Relaxed structures: R-3m Sb2Te3(0001) on P-3m1 SrZn2As2(0001)

7 cells of Sb2Te3(0001) on 7 of SrZn2As2(0001), with [5-1-40] along [5-4-10]; the film is strained by −1.9% and −1.9% in the plane and +2.0% along its normal. The learned potential PET-MAD placed the film on the substrate, for up to three pairs of terminations. DFT then relaxed up to 6 Å on each side of the interface, with the rest of the substrate held and the rest of the film rigid, and the same atoms of each slab alone.

The interface (56 As, 42 Sb, 28 Sr, 63 Te and 56 Zn atoms), relaxed in r2SCAN+rVV10:
245
Lattice="-2.1011 10.9177 0 -8.4045 -7.2785 0 0 0 71.68" pbc="T T F"
Zn -8.405 -2.426 6.687
Zn -4.203 -2.426 6.687
Zn -6.304 1.214 6.687
Zn -2.102 1.214 6.687
Zn -8.405 4.853 6.687
Zn -4.203 4.853 6.687
Zn -2.102 8.492 6.687
As -8.407 -4.853 7.035
As -6.306 -1.214 7.035
As -2.104 -1.214 7.035
As -8.407 2.426 7.035
As -4.205 2.425 7.035
As -6.306 6.065 7.035
As -2.104 6.065 7.035
Sr -8.404 -7.275 9.141
Sr -6.303 -3.635 9.141
Sr -8.404 0.004 9.141
Sr -4.202 0.004 9.141
Sr -6.303 3.643 9.141
Sr -2.101 3.643 9.141
Sr -4.202 7.282 9.141
As -8.405 -2.426 11.112
As -4.202 -2.426 11.112
As -6.303 1.213 11.112
As -2.101 1.213 11.112
As -8.405 4.852 11.112
As -4.202 4.852 11.112
As -2.101 8.492 11.112
Zn -8.405 -4.852 11.832
Zn -6.303 -1.213 11.832
Zn -2.101 -1.213 11.832
Zn -8.405 2.426 11.832
Zn -4.202 2.426 11.832
Zn -6.303 6.065 11.832
Zn -2.101 6.065 11.832
Zn -8.405 -2.426 13.7
Zn -4.202 -2.426 13.7
Zn -6.303 1.213 13.7
Zn -2.101 1.213 13.7
Zn -8.405 4.852 13.7
Zn -4.202 4.852 13.7
Zn -2.101 8.492 13.7
As -8.405 -4.852 14.42
As -6.303 -1.213 14.42
As -2.101 -1.213 14.42
As -8.405 2.426 14.42
As -4.202 2.426 14.42
As -6.303 6.065 14.42
As -2.101 6.065 14.42
Sr -6.303 -3.639 16.389
Sr -8.405 0 16.389
Sr -4.202 0 16.389
Sr 0 0 16.389
Sr -6.303 3.639 16.389
Sr -2.101 3.639 16.389
Sr -4.202 7.279 16.389
As -8.405 -2.426 18.358
As -4.202 -2.426 18.358
As -6.303 1.213 18.358
As -2.101 1.213 18.358
As -8.405 4.852 18.358
As -4.202 4.852 18.358
As -2.101 8.492 18.358
Zn -8.405 -4.852 19.079
Zn -6.303 -1.213 19.079
Zn -2.101 -1.213 19.079
Zn -8.405 2.426 19.079
Zn -4.202 2.426 19.079
Zn -6.303 6.065 19.079
Zn -2.101 6.065 19.079
Zn -8.405 -2.426 20.947
Zn -4.202 -2.426 20.947
Zn -6.303 1.213 20.947
Zn -2.101 1.213 20.947
Zn -8.405 4.852 20.947
Zn -4.202 4.852 20.947
Zn -2.101 8.492 20.947
As -8.405 -4.852 21.667
As -6.303 -1.213 21.667
As -2.101 -1.213 21.667
As -8.405 2.426 21.667
As -4.202 2.426 21.667
As -6.303 6.065 21.667
As -2.101 6.065 21.667
Sr -6.303 -3.639 23.636
Sr -8.405 0 23.636
Sr -4.202 0 23.636
Sr 0 0 23.636
Sr -6.303 3.639 23.636
Sr -2.101 3.639 23.636
Sr -4.202 7.279 23.636
As -8.405 -2.426 25.605
As -4.202 -2.426 25.605
As -6.303 1.213 25.605
As -2.101 1.213 25.605
As -8.405 4.852 25.605
As -4.202 4.852 25.605
As -2.101 8.492 25.605
Zn -8.405 -4.852 26.326
Zn -6.303 -1.213 26.326
Zn -2.101 -1.213 26.326
Zn -8.405 2.426 26.326
Zn -4.202 2.426 26.326
Zn -6.303 6.065 26.326
Zn -2.101 6.065 26.326
Zn -8.405 -2.426 28.194
Zn -4.202 -2.426 28.194
Zn -6.303 1.213 28.194
Zn -2.101 1.213 28.194
Zn -8.405 4.852 28.194
Zn -4.202 4.852 28.194
Zn -2.101 8.492 28.194
As -8.403 -4.858 28.906
As -6.304 -1.214 28.908
As -2.097 -1.211 28.906
As -8.409 2.427 28.907
As -4.204 2.426 28.91
As -6.301 6.066 28.909
As -2.101 6.063 28.909
Sr -6.311 -3.644 30.866
Sr -8.407 0.005 30.87
Sr -4.199 -0.007 30.867
Sr -0.001 -0.002 30.911
Sr -6.325 3.635 30.874
Sr -2.087 3.623 30.873
Sr -4.195 7.297 30.875
As -8.397 -2.447 32.944
As -4.195 -2.416 32.943
As -6.326 1.216 32.938
As -2.121 1.19 32.937
As -8.416 4.873 32.945
As -4.199 4.852 32.895
As -2.083 8.487 32.943
Zn -4.209 2.41 33.334
Zn -6.312 6.072 33.339
Zn -6.302 -1.216 33.354
Zn -2.083 6.067 33.351
Zn -8.424 -4.861 33.479
Zn -2.092 -1.229 33.481
Zn -8.405 2.439 33.48
Te -5.497 -3.479 36.338
Te -8.834 -0.893 36.339
Te -4.903 0.686 36.339
Te -0.938 2.288 36.317
Te -8.194 3.208 36.325
Te -3.766 9.026 36.321
Te -4.315 4.836 36.424
Sb -0.099 -0.008 38.029
Sb -7.875 -3.142 38.063
Sb -4.005 -1.542 38.06
Sb -7.325 1.01 38.064
Sb -3.441 2.583 38.142
Sb -6.683 5.226 38.141
Sb -2.775 6.712 38.142
Te -7.023 -5.391 40.104
Te -2.487 0.324 40.098
Te -9.704 1.389 40.093
Te -5.788 2.919 40.076
Te -1.907 4.511 40.087
Te -5.221 7.079 40.095
Te -6.403 -1.226 40.17
Sb -5.505 -3.483 42.118
Sb -8.806 -0.883 42.118
Sb -4.904 0.677 42.118
Sb -1.002 2.236 42.118
Sb -8.206 3.276 42.118
Sb -4.304 4.836 42.118
Sb -3.704 8.995 42.118
Te -7.906 -3.136 43.853
Te -4.004 -1.576 43.853
Te -0.102 -0.017 43.853
Te -7.306 1.023 43.853
Te -3.404 2.583 43.853
Te -6.705 5.182 43.853
Te -2.803 6.742 43.853
Te -7.005 -5.389 46.941
Te -6.405 -1.23 46.941
Te -2.503 0.33 46.941
Te -9.707 1.37 46.941
Te -5.805 2.929 46.941
Te -1.903 4.489 46.941
Te -5.205 7.088 46.941
Sb -5.505 -3.483 48.676
Sb -8.806 -0.883 48.676
Sb -4.904 0.677 48.676
Sb -1.002 2.236 48.676
Sb -8.206 3.276 48.676
Sb -4.304 4.836 48.676
Sb -3.704 8.995 48.676
Te -7.906 -3.136 50.688
Te -4.004 -1.576 50.688
Te -0.102 -0.017 50.688
Te -7.306 1.023 50.688
Te -3.404 2.583 50.688
Te -6.705 5.182 50.688
Te -2.803 6.742 50.688
Sb -7.005 -5.389 52.701
Sb -6.405 -1.23 52.701
Sb -2.503 0.33 52.701
Sb -9.707 1.37 52.701
Sb -5.805 2.929 52.701
Sb -1.903 4.489 52.701
Sb -5.205 7.088 52.701
Te -5.505 -3.483 54.436
Te -8.806 -0.883 54.436
Te -4.904 0.677 54.436
Te -1.002 2.236 54.436
Te -8.206 3.276 54.436
Te -4.304 4.836 54.436
Te -3.704 8.995 54.436
Te -7.906 -3.136 57.524
Te -4.004 -1.576 57.524
Te -0.102 -0.017 57.524
Te -7.306 1.023 57.524
Te -3.404 2.583 57.524
Te -6.705 5.182 57.524
Te -2.803 6.742 57.524
Sb -7.005 -5.389 59.259
Sb -6.405 -1.23 59.259
Sb -2.503 0.33 59.259
Sb -9.707 1.37 59.259
Sb -5.805 2.929 59.259
Sb -1.903 4.489 59.259
Sb -5.205 7.088 59.259
Te -5.506 -3.481 61.266
Te -8.808 -0.882 61.266
Te -4.905 0.678 61.266
Te -1.003 2.238 61.266
Te -8.207 3.278 61.266
Te -4.305 4.837 61.266
Te -3.705 8.996 61.266
Sb -7.904 -3.13 63.276
Sb -4.002 -1.571 63.276
Sb -0.1 -0.011 63.276
Sb -7.304 1.029 63.276
Sb -3.402 2.588 63.276
Sb -6.703 5.188 63.276
Sb -2.801 6.748 63.276
Te -7.004 -5.385 65.003
Te -6.404 -1.225 65.003
Te -2.502 0.334 65.003
Te -9.706 1.374 65.003
Te -5.803 2.934 65.003
Te -1.901 4.494 65.003
Te -5.203 7.093 65.003

The strained slab of R-3m Sb2Te3(0001) alone (42 Sb and 63 Te atoms), relaxed in r2SCAN+rVV10:
105
Lattice="-2.1011 10.9177 0 -8.4045 -7.2785 0 0 0 43.2" pbc="T T F"
Te -5.509 -3.479 7.287
Te -8.812 -0.88 7.287
Te -4.908 0.678 7.288
Te -1.006 2.241 7.287
Te -8.214 3.282 7.285
Te -4.31 4.838 7.286
Te -3.708 8.993 7.288
Sb -7.909 -3.131 9.014
Sb -4.006 -1.574 9.015
Sb -0.105 -0.015 9.013
Sb -7.31 1.027 9.012
Sb -3.406 2.586 9.013
Sb -6.708 5.186 9.014
Sb -2.806 6.745 9.014
Te -7.013 -5.384 11.023
Te -6.414 -1.223 11.024
Te -2.509 0.335 11.023
Te -9.714 1.373 11.025
Te -5.813 2.933 11.024
Te -1.911 4.496 11.024
Te -5.213 7.092 11.026
Sb -5.513 -3.479 13.03
Sb -8.815 -0.88 13.03
Sb -4.912 0.68 13.03
Sb -1.01 2.239 13.03
Sb -8.214 3.279 13.03
Sb -4.312 4.839 13.03
Sb -3.712 8.998 13.03
Te -7.914 -3.133 14.765
Te -4.012 -1.573 14.765
Te -0.11 -0.013 14.765
Te -7.314 1.026 14.765
Te -3.412 2.586 14.765
Te -6.713 5.186 14.765
Te -2.811 6.745 14.765
Te -7.013 -5.386 17.853
Te -6.413 -1.226 17.853
Te -2.511 0.333 17.853
Te -9.715 1.373 17.853
Te -5.813 2.933 17.853
Te -1.911 4.492 17.853
Te -5.213 7.092 17.853
Sb -5.513 -3.479 19.588
Sb -8.815 -0.88 19.588
Sb -4.912 0.68 19.588
Sb -1.01 2.239 19.588
Sb -8.214 3.279 19.588
Sb -4.312 4.839 19.588
Sb -3.712 8.998 19.588
Te -7.914 -3.133 21.601
Te -4.012 -1.573 21.601
Te -0.11 -0.013 21.601
Te -7.314 1.026 21.601
Te -3.412 2.586 21.601
Te -6.713 5.186 21.601
Te -2.811 6.745 21.601
Sb -7.013 -5.386 23.613
Sb -6.413 -1.226 23.613
Sb -2.511 0.333 23.613
Sb -9.715 1.373 23.613
Sb -5.813 2.933 23.613
Sb -1.911 4.492 23.613
Sb -5.213 7.092 23.613
Te -5.513 -3.479 25.348
Te -8.815 -0.88 25.348
Te -4.912 0.68 25.348
Te -1.01 2.239 25.348
Te -8.214 3.279 25.348
Te -4.312 4.839 25.348
Te -3.712 8.998 25.348
Te -7.914 -3.133 28.436
Te -4.012 -1.573 28.436
Te -0.11 -0.013 28.436
Te -7.314 1.026 28.436
Te -3.412 2.586 28.436
Te -6.713 5.186 28.436
Te -2.811 6.745 28.436
Sb -7.013 -5.386 30.171
Sb -6.413 -1.226 30.171
Sb -2.511 0.333 30.171
Sb -9.715 1.373 30.171
Sb -5.813 2.933 30.171
Sb -1.911 4.492 30.171
Sb -5.213 7.092 30.171
Te -5.514 -3.478 32.178
Te -8.816 -0.878 32.178
Te -4.913 0.681 32.178
Te -1.011 2.241 32.178
Te -8.215 3.281 32.178
Te -4.313 4.84 32.178
Te -3.713 9 32.178
Sb -7.912 -3.127 34.188
Sb -4.01 -1.567 34.188
Sb -0.108 -0.008 34.188
Sb -7.312 1.032 34.188
Sb -3.41 2.592 34.188
Sb -6.711 5.191 34.188
Sb -2.809 6.751 34.188
Te -7.012 -5.381 35.915
Te -6.412 -1.222 35.915
Te -2.51 0.338 35.915
Te -9.714 1.377 35.915
Te -5.811 2.937 35.915
Te -1.909 4.497 35.915
Te -5.211 7.096 35.915
